Relaxed structures: Tl2Se5

The outermost plane of Se on both faces of a (010) film of Tl2Se5 was replaced by S or Te. The film has 21 atoms in its cell. They relaxed, at the in-plane lattice that an earlier step gave it.

A (010) film of Tl2Se5, about 12 Å thick, relaxed in PBEsol:
21
Lattice="9.2609 -0.0003 0 -0.093 4.8875 0 0 0 25.0533" pbc="T T F"
Se 3.814 0.823 6.438
Se 5.354 4.064 6.438
Se 4.584 2.444 8.208
Tl 7.4 0.8 8.516
Tl 1.768 4.087 8.516
Se 3.702 0.769 10.323
Se 5.466 4.118 10.323
Se 0.838 1.63 10.616
Se 8.329 3.257 10.616
Se 0 0 12.527
Tl 6.229 1.598 12.527
Tl 2.939 3.289 12.527
Se 0.838 1.63 14.438
Se 8.329 3.257 14.438
Se 3.702 0.769 14.73
Se 5.466 4.118 14.73
Tl 7.4 0.8 16.537
Tl 1.768 4.087 16.537
Se 4.584 2.444 16.845
Se 3.814 0.823 18.616
Se 5.354 4.064 18.616

A (010) film of Tl2Se5, about 12 Å thick, with S for the outermost Se, relaxed in PBEsol:
21
Lattice="9.2609 -0.0003 0 -0.093 4.8875 0 0 0 25.1788" pbc="T T F"
S 3.936 0.74 6.654
S 5.232 4.147 6.654
Se 4.584 2.444 8.268
Tl 7.396 0.769 8.578
Tl 1.772 4.118 8.578
Se 3.713 0.781 10.4
Se 5.455 4.107 10.4
Se 0.84 1.633 10.679
Se 8.328 3.254 10.679
Se 0 0 12.589
Tl 6.223 1.584 12.589
Tl 2.945 3.303 12.589
Se 0.84 1.633 14.5
Se 8.328 3.254 14.5
Se 3.713 0.781 14.779
Se 5.455 4.107 14.779
Tl 7.396 0.769 16.6
Tl 1.772 4.118 16.6
Se 4.584 2.444 16.911
S 3.936 0.74 18.525
S 5.232 4.147 18.525

A (010) film of Tl2Se5, about 12 Å thick, with Te for the outermost Se, relaxed in PBEsol:
21
Lattice="9.2609 -0.0003 0 -0.093 4.8875 0 0 0 25.1788" pbc="T T F"
Te 3.601 0.868 6.276
Te 5.567 4.019 6.276
Se 4.584 2.444 8.247
Tl 7.407 0.896 8.589
Tl 1.761 3.991 8.589
Se 3.693 0.756 10.337
Se 5.475 4.131 10.337
Se 0.837 1.626 10.679
Se 8.331 3.261 10.679
Se 0 0 12.589
Tl 6.248 1.62 12.589
Tl 2.92 3.268 12.589
Se 0.837 1.626 14.5
Se 8.331 3.261 14.5
Se 3.693 0.756 14.842
Se 5.475 4.131 14.842
Tl 7.407 0.896 16.59
Tl 1.761 3.991 16.59
Se 4.584 2.444 16.931
Te 3.601 0.868 18.903
Te 5.567 4.019 18.903
